Relaxed structures from a DFT study of interstitial B at the (113) twin boundary in C54 TiSi2

They can include metastable forms and reference structures, such as a clean host or a free molecule. Learned potentials proposed many of the starting structures, and made any amorphous part.

A periodic cell (BSi96Ti48), relaxed in r2SCAN with the first 20 atoms held:
145
Lattice="9.5151 0 0 3.6002 7.5218 0 0 0 28.5201" pbc="T T T"
Si 4.846 6.03 0.62
Si 9.604 6.03 0.62
Si 2.332 2.714 0.798
Si 7.089 2.714 0.798
Si 7.17 7.119 0.988
Si 11.927 7.119 0.988
Ti 4.736 3.611 1.325
Ti 9.494 3.611 1.325
Ti 1.089 0.76 1.959
Ti 5.847 0.76 1.959
Si 5.851 3.106 26.731
Si 10.609 3.106 26.731
Si 4.641 5.986 26.879
Si 9.398 5.986 26.879
Ti 3.598 1.864 27.319
Ti 8.355 1.864 27.319
Si 1.187 0.91 28.019
Si 5.945 0.91 28.019
Ti 2.397 4.916 28.019
Ti 7.155 4.916 28.019
Si 2.36 4.869 2.129
Si 7.116 4.869 2.132
Si 3.53 1.897 2.764
Si 8.287 1.898 2.763
Si 4.81 5.929 3.015
Si 9.566 5.929 3.015
Si 5.942 3.076 3.508
Si 10.7 3.079 3.502
Ti 7.162 7.055 3.67
Ti 11.919 7.058 3.664
Ti 3.55 4.166 4.297
Ti 8.31 4.166 4.302
Si 1.156 0.727 4.49
Si 5.915 0.722 4.495
Si 5.954 5.32 5.122
Si 10.715 5.33 5.12
Si 3.611 1.822 5.267
Si 8.368 1.819 5.265
Si 3.627 6.44 5.83
Si 8.388 6.435 5.84
Ti 10.733 2.966 6.04
Ti 5.98 2.957 6.056
Ti 2.387 0.062 6.621
Ti 7.147 0.07 6.638
Si 3.589 4.129 6.834
Si 8.337 4.121 6.847
Si 4.753 1.207 7.427
Si 9.51 1.218 7.417
Si 6.038 5.224 7.615
Si 10.793 5.239 7.609
Si 2.455 2.336 8.152
Si 7.213 2.325 8.202
Ti 3.638 6.391 8.366
Ti 8.395 6.378 8.381
Ti 4.806 3.466 8.977
Ti 9.581 3.475 8.975
Si 2.401 0.027 9.149
Si 7.167 0.011 9.199
Si 7.177 4.604 9.802
Si 2.423 4.667 9.781
Si 4.884 1.099 9.946
Si 9.567 1.122 9.939
Si 4.88 5.74 10.459
Si 9.638 5.731 10.487
Ti 2.451 2.315 10.667
Ti 7.218 2.261 10.774
Ti 7.24 6.825 11.297
Ti 11.98 6.895 11.422
Si 9.57 3.423 11.535
Si 4.814 3.477 11.528
Si 1.383 0.479 11.886
Si 6.027 0.48 12.18
Si 2.609 4.402 12.382
Si 7.36 4.414 12.471
Si 3.779 1.528 12.613
Ti 9.64 5.623 12.965
Ti 4.861 5.719 12.962
Si 8.412 1.926 13.058
B 0.227 0.347 13.518
Ti 1.278 2.611 13.73
Ti 5.903 2.689 13.725
Si 7.31 6.574 13.751
Si 12.088 6.262 13.913
Si 3.462 1.508 14.881
Si 5.972 4.869 15.021
Si 10.592 4.79 15.115
Si 9.375 7.128 15.092
Si 1.207 0.46 15.334
Si 7.375 1.309 15.257
Ti 8.275 3.789 15.474
Ti 3.517 4.001 15.498
Ti 7.087 6.787 16.242
Si 10.653 2.651 16.388
Si 5.795 2.77 16.368
Ti 11.881 6.711 16.366
Si 4.751 5.599 17.036
Si 9.417 5.531 17.076
Si 3.493 1.59 17.285
Si 8.368 1.557 17.323
Si 7.096 4.413 17.737
Si 2.337 4.419 17.777
Ti 1.139 0.442 17.938
Ti 5.904 0.431 17.877
Ti 4.75 3.342 18.578
Ti 9.511 3.343 18.595
Si 7.166 6.774 18.762
Si 11.907 6.773 18.82
Si 2.362 2.18 19.402
Si 7.118 2.182 19.359
Si 4.717 5.691 19.538
Si 9.469 5.699 19.564
Si 4.709 1.071 20.089
Si 9.444 1.081 20.124
Ti 2.364 4.546 20.324
Ti 7.123 4.547 20.301
Ti 5.951 7.454 20.9
Ti 10.702 7.46 20.916
Si 4.776 3.388 21.116
Si 9.532 3.389 21.13
Si 3.597 6.306 21.697
Si 8.35 6.301 21.702
Si 2.332 2.291 21.894
Si 7.09 2.303 21.881
Si 5.909 5.198 22.437
Si 10.665 5.201 22.448
Ti 4.745 1.14 22.645
Ti 9.5 1.141 22.659
Ti 3.56 4.058 23.259
Ti 8.315 4.06 23.267
Si 6 7.505 23.442
Si 10.758 7.509 23.45
Si 5.97 2.891 24.066
Si 10.726 2.893 24.072
Si 3.548 6.427 24.209
Si 8.308 6.428 24.212
Si 3.525 1.795 24.781
Si 8.279 1.798 24.785
Ti 5.985 5.243 24.974
Ti 10.743 5.243 24.978
Ti 1.177 0.695 25.586
Ti 5.934 0.696 25.588
Si 3.61 4.057 25.829
Si 8.365 4.058 25.833
Si 7.141 7.053 26.374
Si 11.899 7.053 26.373

A periodic cell (BSi96Ti48), relaxed in r2SCAN with the first 20 atoms held:
145
Lattice="9.5151 0 0 3.6002 7.5218 0 0 0 28.5201" pbc="T T T"
Si 4.846 6.03 0.62
Si 9.604 6.03 0.62
Si 2.332 2.714 0.798
Si 7.089 2.714 0.798
Si 7.17 7.119 0.988
Si 11.927 7.119 0.988
Ti 4.736 3.611 1.325
Ti 9.494 3.611 1.325
Ti 1.089 0.76 1.959
Ti 5.847 0.76 1.959
Si 5.851 3.106 26.731
Si 10.609 3.106 26.731
Si 4.641 5.986 26.879
Si 9.398 5.986 26.879
Ti 3.598 1.864 27.319
Ti 8.355 1.864 27.319
Si 1.187 0.91 28.019
Si 5.945 0.91 28.019
Ti 2.397 4.916 28.019
Ti 7.155 4.916 28.019
Si 2.348 4.868 2.133
Si 7.104 4.868 2.133
Si 3.523 1.898 2.764
Si 8.281 1.898 2.762
Si 4.792 5.926 3.016
Si 9.547 5.927 3.014
Si 5.926 3.077 3.511
Si 10.683 3.078 3.511
Ti 7.138 7.056 3.669
Ti 11.897 7.058 3.668
Ti 3.529 4.167 4.308
Ti 8.287 4.167 4.306
Si 1.128 0.724 4.497
Si 5.882 0.725 4.496
Si 5.926 5.326 5.128
Si 10.685 5.327 5.122
Si 3.572 1.818 5.27
Si 8.331 1.821 5.27
Si 3.597 6.441 5.841
Si 8.351 6.437 5.842
Ti 5.934 2.962 6.052
Ti 10.695 2.964 6.054
Ti 2.348 0.066 6.639
Ti 7.104 0.067 6.633
Si 3.533 4.13 6.849
Si 8.293 4.125 6.851
Si 4.701 1.212 7.423
Si 9.458 1.221 7.428
Si 5.982 5.227 7.62
Si 10.729 5.23 7.607
Si 2.402 2.33 8.194
Si 7.16 2.328 8.181
Ti 3.576 6.393 8.385
Ti 8.329 6.383 8.383
Ti 4.752 3.465 8.983
Ti 9.514 3.474 8.997
Si 2.329 0.03 9.191
Si 7.082 0.019 9.173
Si 2.37 4.623 9.763
Si 7.11 4.63 9.795
Si 4.79 1.089 9.938
Si 9.571 1.109 9.944
Si 4.792 5.746 10.52
Si 9.551 5.738 10.506
Ti 7.118 2.274 10.727
Ti 2.368 2.284 10.756
Ti 7.157 6.808 11.318
Ti 11.914 6.876 11.313
Si 4.86 3.49 11.477
Si 9.47 3.473 11.568
Si 5.955 0.487 12.111
Si 1.194 0.454 12.157
Si 2.261 4.571 12.249
Si 7.255 4.398 12.481
Si 3.714 1.376 12.678
Si 8.494 1.561 12.656
Ti 4.684 5.578 13.055
Ti 9.489 5.668 13.054
B 3.623 3.423 13.153
Ti 1.317 2.642 13.739
Ti 5.855 2.628 13.776
Si 7.106 6.552 13.781
Si 11.873 6.685 13.759
Si 3.484 1.396 14.929
Si 8.188 1.474 14.912
Si 6.009 4.814 15.093
Si 10.773 4.833 15.058
Si 5.92 0.341 15.232
Si 1.174 0.355 15.232
Ti 3.625 3.839 15.575
Ti 8.371 3.902 15.577
Ti 12.035 6.752 16.225
Ti 7.273 6.713 16.261
Si 6 2.629 16.398
Si 10.77 2.635 16.375
Si 4.819 5.609 17.027
Si 9.603 5.599 17.032
Si 3.565 1.567 17.3
Si 8.328 1.582 17.292
Si 2.43 4.429 17.771
Si 7.182 4.426 17.774
Ti 5.974 0.446 17.932
Ti 1.216 0.453 17.932
Ti 4.825 3.341 18.574
Ti 9.585 3.343 18.566
Si 7.23 6.783 18.776
Si 11.988 6.781 18.761
Si 2.425 2.188 19.393
Si 7.183 2.184 19.396
Si 4.785 5.694 19.537
Si 9.541 5.691 19.538
Si 4.759 1.077 20.112
Si 9.52 1.079 20.108
Ti 2.424 4.554 20.315
Ti 7.18 4.551 20.319
Ti 6.006 7.455 20.903
Ti 10.766 7.454 20.899
Si 4.82 3.394 21.117
Si 9.579 3.393 21.113
Si 3.652 6.309 21.69
Si 8.41 6.309 21.692
Si 2.377 2.295 21.89
Si 7.134 2.293 21.89
Si 5.955 5.197 22.443
Si 10.714 5.197 22.442
Ti 4.783 1.141 22.656
Ti 9.54 1.141 22.654
Ti 3.599 4.059 23.26
Ti 8.357 4.058 23.259
Si 6.032 7.507 23.446
Si 10.79 7.507 23.444
Si 6 2.896 24.069
Si 10.758 2.895 24.068
Si 3.573 6.428 24.207
Si 8.331 6.427 24.208
Si 3.551 1.794 24.782
Si 8.309 1.794 24.781
Ti 6.001 5.245 24.978
Ti 10.759 5.245 24.978
Ti 1.2 0.694 25.586
Ti 5.958 0.694 25.586
Si 3.617 4.057 25.83
Si 8.375 4.057 25.829
Si 7.154 7.054 26.373
Si 11.912 7.055 26.372

A periodic cell (BSi96Ti48), relaxed in r2SCAN with the first 20 atoms held:
145
Lattice="9.5151 0 0 3.6002 7.5218 0 0 0 28.5201" pbc="T T T"
Si 4.846 6.03 0.62
Si 9.604 6.03 0.62
Si 2.332 2.714 0.798
Si 7.089 2.714 0.798
Si 7.17 7.119 0.988
Si 11.927 7.119 0.988
Ti 4.736 3.611 1.325
Ti 9.494 3.611 1.325
Ti 1.089 0.76 1.959
Ti 5.847 0.76 1.959
Si 5.851 3.106 26.731
Si 10.609 3.106 26.731
Si 4.641 5.986 26.879
Si 9.398 5.986 26.879
Ti 3.598 1.864 27.319
Ti 8.355 1.864 27.319
Si 1.187 0.91 28.019
Si 5.945 0.91 28.019
Ti 2.397 4.916 28.019
Ti 7.155 4.916 28.019
Si 2.352 4.868 2.13
Si 7.111 4.867 2.131
Si 3.528 1.892 2.757
Si 8.284 1.896 2.759
Si 4.799 5.923 3.013
Si 9.553 5.924 3.009
Si 5.935 3.074 3.506
Si 10.691 3.072 3.502
Ti 7.148 7.052 3.666
Ti 11.906 7.055 3.663
Ti 3.539 4.158 4.298
Ti 8.299 4.162 4.303
Si 1.14 0.721 4.492
Si 5.894 0.723 4.489
Si 5.94 5.315 5.12
Si 10.698 5.316 5.102
Si 3.591 1.806 5.26
Si 8.351 1.817 5.259
Si 3.613 6.426 5.825
Si 8.372 6.428 5.826
Ti 5.955 2.952 6.048
Ti 10.714 2.958 6.04
Ti 2.362 0.052 6.633
Ti 7.126 0.065 6.617
Si 3.564 4.106 6.835
Si 8.318 4.114 6.858
Si 4.72 1.204 7.42
Si 9.477 1.222 7.413
Si 6.005 5.207 7.612
Si 10.72 5.232 7.58
Si 2.421 2.292 8.163
Si 7.193 2.32 8.177
Ti 3.613 6.398 8.353
Ti 8.334 6.374 8.357
Ti 4.789 3.433 8.991
Ti 9.556 3.459 9.036
Si 2.342 0.005 9.185
Si 7.123 0.012 9.157
Si 2.485 4.565 9.536
Si 7.12 4.61 9.802
Si 9.55 1.044 9.944
Si 4.804 1.065 9.951
Si 4.819 5.702 10.504
Si 9.488 5.872 10.452
Ti 7.111 2.232 10.723
Ti 2.346 2.31 10.72
B 10.822 4.476 11.16
Ti 11.912 6.695 11.32
Ti 7.163 6.798 11.339
Si 4.753 3.445 11.561
Si 9.275 3.273 11.668
Si 1.21 0.465 12.084
Si 5.948 0.418 12.181
Si 7.257 4.404 12.466
Si 3.704 1.505 12.628
Si 8.405 1.34 12.655
Si 2.686 4.293 12.782
Ti 9.61 5.519 12.933
Ti 4.808 5.653 13.043
Ti 10.686 2.507 13.811
Ti 5.954 2.586 13.765
Si 7.36 6.511 13.8
Si 11.956 6.565 13.803
Si 3.482 1.452 14.894
Si 8.261 1.484 14.91
Si 5.992 4.805 15.083
Si 10.747 4.787 15.06
Si 1.172 0.371 15.33
Si 5.927 0.404 15.281
Ti 3.593 3.888 15.594
Ti 8.352 3.914 15.584
Ti 7.204 6.76 16.26
Ti 11.97 6.754 16.257
Si 10.741 2.641 16.424
Si 5.977 2.652 16.409
Si 4.788 5.618 17.042
Si 9.552 5.617 17.038
Si 3.532 1.596 17.29
Si 8.289 1.588 17.303
Si 2.392 4.447 17.785
Si 7.15 4.442 17.782
Ti 1.183 0.458 17.969
Ti 5.937 0.462 17.951
Ti 4.793 3.353 18.583
Ti 9.551 3.355 18.586
Si 7.2 6.798 18.782
Si 11.959 6.799 18.781
Si 2.4 2.2 19.404
Si 7.152 2.199 19.403
Si 4.754 5.702 19.548
Si 9.514 5.701 19.547
Si 4.729 1.09 20.123
Si 9.484 1.091 20.128
Ti 2.395 4.561 20.328
Ti 7.153 4.561 20.326
Ti 5.978 7.464 20.911
Ti 10.734 7.465 20.909
Si 4.797 3.402 21.126
Si 9.555 3.404 21.127
Si 3.626 6.317 21.699
Si 8.383 6.317 21.698
Si 2.356 2.302 21.897
Si 7.113 2.302 21.898
Si 5.932 5.205 22.449
Si 10.691 5.205 22.45
Ti 4.765 1.147 22.663
Ti 9.522 1.148 22.665
Ti 3.579 4.066 23.267
Ti 8.337 4.065 23.267
Si 6.018 7.512 23.451
Si 10.775 7.512 23.45
Si 5.983 2.9 24.073
Si 10.741 2.901 24.075
Si 3.561 6.433 24.213
Si 8.319 6.433 24.212
Si 3.537 1.798 24.787
Si 8.295 1.798 24.788
Ti 5.995 5.248 24.981
Ti 10.752 5.249 24.98
Ti 1.189 0.698 25.59
Ti 5.946 0.697 25.589
Si 3.612 4.059 25.834
Si 8.37 4.059 25.834
Si 7.148 7.056 26.377
Si 11.906 7.055 26.377

A periodic cell (BSi96Ti48), relaxed in r2SCAN with the first 20 atoms held:
145
Lattice="9.5151 0 0 3.6002 7.5218 0 0 0 28.5201" pbc="T T T"
Si 4.846 6.03 0.62
Si 9.604 6.03 0.62
Si 2.332 2.714 0.798
Si 7.089 2.714 0.798
Si 7.17 7.119 0.988
Si 11.927 7.119 0.988
Ti 4.736 3.611 1.325
Ti 9.494 3.611 1.325
Ti 1.089 0.76 1.959
Ti 5.847 0.76 1.959
Si 5.851 3.106 26.731
Si 10.609 3.106 26.731
Si 4.641 5.986 26.879
Si 9.398 5.986 26.879
Ti 3.598 1.864 27.319
Ti 8.355 1.864 27.319
Si 1.187 0.91 28.019
Si 5.945 0.91 28.019
Ti 2.397 4.916 28.019
Ti 7.155 4.916 28.019
Si 2.351 4.865 2.13
Si 7.11 4.866 2.128
Si 3.526 1.887 2.756
Si 8.284 1.885 2.756
Si 4.797 5.919 3.01
Si 9.557 5.918 3.011
Si 5.937 3.064 3.497
Si 10.695 3.062 3.501
Ti 7.147 7.045 3.662
Ti 11.905 7.043 3.664
Ti 3.543 4.147 4.292
Ti 8.301 4.147 4.291
Si 1.137 0.705 4.489
Si 5.896 0.708 4.486
Si 5.944 5.302 5.11
Si 10.701 5.298 5.113
Si 3.588 1.799 5.258
Si 8.349 1.798 5.257
Si 3.615 6.405 5.827
Si 8.373 6.41 5.818
Ti 5.954 2.937 6.031
Ti 10.711 2.933 6.039
Ti 2.371 0.03 6.614
Ti 7.13 0.028 6.608
Si 3.556 4.09 6.834
Si 8.317 4.095 6.829
Si 4.732 1.178 7.398
Si 9.487 1.17 7.407
Si 5.998 5.191 7.596
Si 10.764 5.191 7.604
Si 7.186 2.288 8.143
Si 2.43 2.284 8.16
Ti 3.6 6.339 8.369
Ti 8.357 6.347 8.351
Ti 4.786 3.423 8.968
Ti 9.544 3.414 8.963
Si 10.722 7.501 9.149
Si 5.956 7.495 9.157
Si 2.387 4.579 9.79
Si 7.145 4.582 9.76
Si 9.587 1.044 9.925
Si 4.821 1.055 9.909
Si 9.603 5.683 10.431
Si 4.839 5.689 10.491
Ti 2.406 2.227 10.697
Ti 7.16 2.232 10.664
Ti 7.19 6.793 11.288
Ti 11.954 6.783 11.302
Si 4.784 3.419 11.543
Si 9.523 3.39 11.531
Si 6.013 0.451 12.042
Si 1.234 0.442 12.111
Si 7.268 4.366 12.326
Si 2.579 4.367 12.454
Si 3.767 1.484 12.623
Si 8.492 1.48 12.599
Ti 9.569 5.606 12.917
Ti 4.837 5.61 13.021
Si 7.216 6.568 13.738
Ti 5.99 2.576 13.76
Ti 10.733 2.609 13.752
Si 12.043 6.537 13.764
Si 8.273 1.45 14.861
Si 3.524 1.5 14.885
B 8.797 6.043 14.902
Si 10.687 4.881 15.015
Si 5.966 4.79 15.096
Si 1.181 0.415 15.259
Si 5.961 0.399 15.354
Ti 3.577 3.933 15.569
Ti 8.331 3.9 15.633
Ti 7.185 6.784 16.272
Ti 12.007 6.773 16.256
Si 5.98 2.673 16.441
Si 10.74 2.686 16.386
Si 9.55 5.675 17.049
Si 4.787 5.62 17.057
Si 3.538 1.627 17.297
Si 8.293 1.617 17.281
Si 2.397 4.468 17.779
Si 7.137 4.486 17.805
Ti 1.194 0.478 17.94
Ti 5.951 0.499 18.002
Ti 4.788 3.381 18.598
Ti 9.552 3.388 18.57
Si 7.216 6.823 18.804
Si 11.961 6.818 18.783
Si 2.393 2.219 19.401
Si 7.169 2.229 19.412
Si 4.762 5.727 19.556
Si 9.508 5.727 19.58
Si 4.731 1.12 20.144
Si 9.497 1.108 20.116
Ti 2.4 4.582 20.326
Ti 7.16 4.586 20.34
Ti 5.98 7.486 20.919
Ti 10.743 7.489 20.916
Si 4.8 3.426 21.134
Si 9.558 3.422 21.122
Si 3.628 6.334 21.702
Si 8.385 6.338 21.713
Si 2.36 2.322 21.899
Si 7.117 2.322 21.902
Si 5.939 5.223 22.459
Si 10.696 5.217 22.452
Ti 4.768 1.166 22.674
Ti 9.526 1.164 22.661
Ti 3.582 4.078 23.272
Ti 8.342 4.078 23.27
Si 2.418 0.006 23.456
Si 7.177 0.002 23.453
Si 5.986 2.913 24.08
Si 10.744 2.91 24.077
Si 3.564 6.443 24.214
Si 8.322 6.441 24.221
Si 3.54 1.806 24.792
Si 8.299 1.805 24.788
Ti 5.996 5.257 24.984
Ti 10.755 5.256 24.983
Ti 1.19 0.703 25.592
Ti 5.949 0.703 25.591
Si 3.611 4.063 25.836
Si 8.369 4.062 25.835
Si 7.149 7.059 26.382
Si 11.907 7.059 26.38

A periodic cell (BSi96Ti48), relaxed in r2SCAN with the first 20 atoms held:
145
Lattice="9.5151 0 0 3.6002 7.5218 0 0 0 28.5201" pbc="T T T"
Si 4.846 6.03 0.62
Si 9.604 6.03 0.62
Si 2.332 2.714 0.798
Si 7.089 2.714 0.798
Si 7.17 7.119 0.988
Si 11.927 7.119 0.988
Ti 4.736 3.611 1.325
Ti 9.494 3.611 1.325
Ti 1.089 0.76 1.959
Ti 5.847 0.76 1.959
Si 5.851 3.106 26.731
Si 10.609 3.106 26.731
Si 4.641 5.986 26.879
Si 9.398 5.986 26.879
Ti 3.598 1.864 27.319
Ti 8.355 1.864 27.319
Si 1.187 0.91 28.019
Si 5.945 0.91 28.019
Ti 2.397 4.916 28.019
Ti 7.155 4.916 28.019
Si 2.35 4.865 2.132
Si 7.107 4.865 2.131
Si 3.525 1.887 2.759
Si 8.283 1.887 2.759
Si 4.797 5.918 3.013
Si 9.554 5.919 3.013
Si 5.934 3.064 3.504
Si 10.691 3.065 3.504
Ti 7.145 7.045 3.667
Ti 11.903 7.045 3.668
Ti 8.296 4.15 4.298
Ti 3.539 4.15 4.299
Si 1.133 0.708 4.492
Si 5.89 0.708 4.492
Si 5.937 5.305 5.119
Si 10.694 5.304 5.12
Si 3.582 1.801 5.262
Si 8.341 1.8 5.264
Si 3.608 6.412 5.836
Si 8.367 6.411 5.833
Ti 5.946 2.939 6.042
Ti 10.704 2.938 6.043
Ti 2.362 0.035 6.623
Ti 7.121 0.034 6.621
Si 3.55 4.098 6.842
Si 8.307 4.096 6.843
Si 4.722 1.179 7.409
Si 9.477 1.179 7.416
Si 5.995 5.195 7.611
Si 10.754 5.194 7.613
Si 2.42 2.292 8.159
Si 7.175 2.29 8.16
Ti 3.59 6.347 8.38
Ti 8.347 6.349 8.374
Ti 4.776 3.429 8.98
Ti 9.536 3.422 8.984
Si 5.943 7.505 9.168
Si 10.703 7.503 9.164
Si 2.381 4.589 9.793
Si 7.137 4.588 9.781
Si 4.805 1.062 9.919
Si 9.564 1.056 9.932
Si 4.833 5.688 10.499
Si 9.592 5.687 10.479
Ti 2.372 2.241 10.689
Ti 7.141 2.241 10.689
Ti 7.185 6.78 11.289
Ti 11.937 6.793 11.311
Si 4.762 3.423 11.548
Si 9.533 3.418 11.564
Si 1.241 0.441 12.142
Si 5.979 0.437 12.072
Si 7.293 4.378 12.421
Si 2.534 4.36 12.466
Si 3.706 1.482 12.563
Si 8.471 1.503 12.608
Ti 4.784 5.624 13.032
Ti 9.545 5.621 12.993
Ti 6.008 2.596 13.747
Si 7.218 6.52 13.741
Si 11.92 6.561 13.736
Ti 1.233 2.567 13.804
Si 3.957 1.424 14.781
Si 1.03 0.087 14.928
Si 8.368 1.513 14.889
Si 10.762 4.85 15.017
Si 5.958 4.806 15.077
Si 6.078 0.365 15.287
Ti 3.562 3.819 15.608
Ti 8.353 3.953 15.556
B 2.271 1.408 15.844
Ti 7.213 6.796 16.22
Ti 12.001 6.771 16.224
Si 6.036 2.651 16.407
Si 10.609 2.877 16.469
Si 4.788 5.613 17.024
Si 9.566 5.649 17.015
Si 8.312 1.611 17.293
Si 3.613 1.572 17.414
Si 2.421 4.463 17.809
Si 7.167 4.479 17.768
Ti 1.215 0.496 17.874
Ti 5.962 0.484 17.945
Ti 4.812 3.387 18.573
Ti 9.547 3.39 18.616
Si 7.212 6.806 18.769
Si 11.976 6.825 18.763
Si 2.382 2.232 19.403
Si 7.173 2.224 19.402
Si 4.764 5.732 19.542
Si 9.527 5.74 19.543
Si 4.74 1.105 20.121
Si 9.513 1.109 20.102
Ti 2.407 4.594 20.331
Ti 7.167 4.588 20.317
Ti 5.997 7.483 20.904
Ti 10.756 7.488 20.902
Si 4.812 3.42 21.119
Si 9.571 3.422 21.139
Si 3.643 6.337 21.7
Si 8.398 6.334 21.698
Si 2.364 2.317 21.902
Si 7.119 2.321 21.895
Si 5.945 5.22 22.444
Si 10.701 5.226 22.452
Ti 4.77 1.165 22.657
Ti 9.531 1.165 22.654
Ti 3.591 4.078 23.264
Ti 8.345 4.079 23.266
Si 2.422 0.003 23.447
Si 7.18 0.007 23.445
Si 5.992 2.909 24.074
Si 10.748 2.91 24.077
Si 3.566 6.445 24.21
Si 8.325 6.445 24.211
Si 3.545 1.804 24.786
Si 8.304 1.805 24.785
Ti 5.997 5.257 24.977
Ti 10.755 5.259 24.98
Ti 1.194 0.702 25.589
Ti 5.952 0.702 25.588
Si 3.612 4.063 25.831
Si 8.369 4.063 25.833
Si 7.15 7.059 26.377
Si 11.908 7.06 26.377

A periodic cell (BSi96Ti48), relaxed in r2SCAN with the first 20 atoms held:
145
Lattice="9.5151 0 0 3.6002 7.5218 0 0 0 28.5201" pbc="T T T"
Si 4.846 6.03 0.62
Si 9.604 6.03 0.62
Si 2.332 2.714 0.798
Si 7.089 2.714 0.798
Si 7.17 7.119 0.988
Si 11.927 7.119 0.988
Ti 4.736 3.611 1.325
Ti 9.494 3.611 1.325
Ti 1.089 0.76 1.959
Ti 5.847 0.76 1.959
Si 5.851 3.106 26.731
Si 10.609 3.106 26.731
Si 4.641 5.986 26.879
Si 9.398 5.986 26.879
Ti 3.598 1.864 27.319
Ti 8.355 1.864 27.319
Si 1.187 0.91 28.019
Si 5.945 0.91 28.019
Ti 2.397 4.916 28.019
Ti 7.155 4.916 28.019
Si 2.349 4.868 2.131
Si 7.112 4.869 2.129
Si 3.529 1.9 2.758
Si 8.286 1.894 2.76
Si 4.787 5.929 3.004
Si 9.558 5.925 3.013
Si 5.935 3.073 3.497
Si 10.693 3.074 3.506
Ti 7.149 7.061 3.656
Ti 11.906 7.054 3.671
Ti 3.538 4.166 4.299
Ti 8.301 4.16 4.299
Si 1.139 0.722 4.493
Si 5.902 0.727 4.488
Si 5.944 5.318 5.072
Si 10.695 5.318 5.125
Si 3.59 1.821 5.258
Si 8.352 1.815 5.268
Si 3.61 6.43 5.846
Si 8.364 6.444 5.815
Ti 5.959 2.968 6.035
Ti 10.713 2.957 6.05
Ti 2.366 0.069 6.625
Ti 7.126 0.062 6.626
Si 3.541 4.115 6.845
Si 8.326 4.137 6.848
Si 4.728 1.226 7.409
Si 9.486 1.206 7.432
Si 5.946 5.223 7.51
Si 10.769 5.212 7.625
Si 2.418 2.313 8.181
Si 7.186 2.358 8.158
Ti 8.372 6.41 8.327
Ti 3.608 6.361 8.399
Ti 4.778 3.453 8.995
Ti 9.506 3.482 9.051
Si 7.184 0.107 9.15
Si 5.974 7.508 9.184
Si 6.986 4.652 9.6
Si 2.386 4.59 9.827
Si 4.845 1.062 9.945
Si 9.61 1.053 9.948
Si 9.75 5.845 10.39
Si 4.853 5.686 10.537
Ti 2.427 2.228 10.711
Ti 7.194 2.315 10.719
B 8.337 4.537 11.101
Ti 7.232 6.718 11.32
Ti 11.959 6.778 11.336
Si 9.703 3.187 11.633
Si 4.783 3.413 11.591
Si 1.25 0.428 12.131
Si 6.005 0.45 12.113
Si 2.589 4.349 12.501
Si 3.751 1.451 12.632
Si 8.454 1.446 12.675
Si 7.324 4.324 12.877
Ti 9.562 5.551 12.93
Ti 4.831 5.616 13.068
Ti 1.25 2.543 13.812
Ti 5.953 2.519 13.809
Si 11.98 6.51 13.793
Si 7.303 6.588 13.8
Si 8.27 1.425 14.923
Si 3.514 1.465 14.903
Si 5.993 4.767 15.123
Si 10.739 4.8 15.057
Si 5.94 0.35 15.318
Si 1.194 0.356 15.296
Ti 3.591 3.897 15.587
Ti 8.359 3.885 15.552
Ti 7.202 6.747 16.259
Ti 12.001 6.731 16.262
Si 5.988 2.616 16.433
Si 10.742 2.633 16.418
Si 9.557 5.599 17.027
Si 4.796 5.6 17.071
Si 3.543 1.579 17.302
Si 8.305 1.564 17.309
Si 2.397 4.429 17.788
Si 7.163 4.424 17.776
Ti 1.195 0.446 17.966
Ti 5.952 0.441 17.964
Ti 4.804 3.339 18.593
Ti 9.563 3.337 18.586
Si 7.211 6.785 18.783
Si 11.97 6.782 18.785
Si 2.408 2.187 19.408
Si 7.162 2.186 19.407
Si 9.52 5.687 19.546
Si 4.764 5.687 19.56
Si 4.737 1.078 20.128
Si 9.495 1.078 20.128
Ti 2.403 4.55 20.331
Ti 7.162 4.548 20.326
Ti 5.986 7.454 20.913
Ti 10.742 7.452 20.91
Si 4.805 3.392 21.132
Si 9.562 3.392 21.129
Si 3.632 6.307 21.704
Si 8.392 6.306 21.699
Si 2.364 2.292 21.901
Si 7.122 2.291 21.9
Si 5.94 5.197 22.451
Si 10.695 5.196 22.451
Ti 4.772 1.138 22.667
Ti 9.529 1.139 22.666
Ti 3.584 4.059 23.268
Ti 8.342 4.058 23.267
Si 6.024 7.505 23.453
Si 10.781 7.504 23.452
Si 5.988 2.896 24.075
Si 10.745 2.896 24.075
Si 3.565 6.427 24.216
Si 8.323 6.426 24.214
Si 3.541 1.794 24.787
Si 8.299 1.794 24.787
Ti 5.998 5.243 24.983
Ti 10.755 5.244 24.983
Ti 1.192 0.695 25.59
Ti 5.949 0.694 25.589
Si 3.615 4.056 25.835
Si 8.372 4.056 25.834
Si 7.15 7.054 26.377
Si 11.907 7.054 26.378
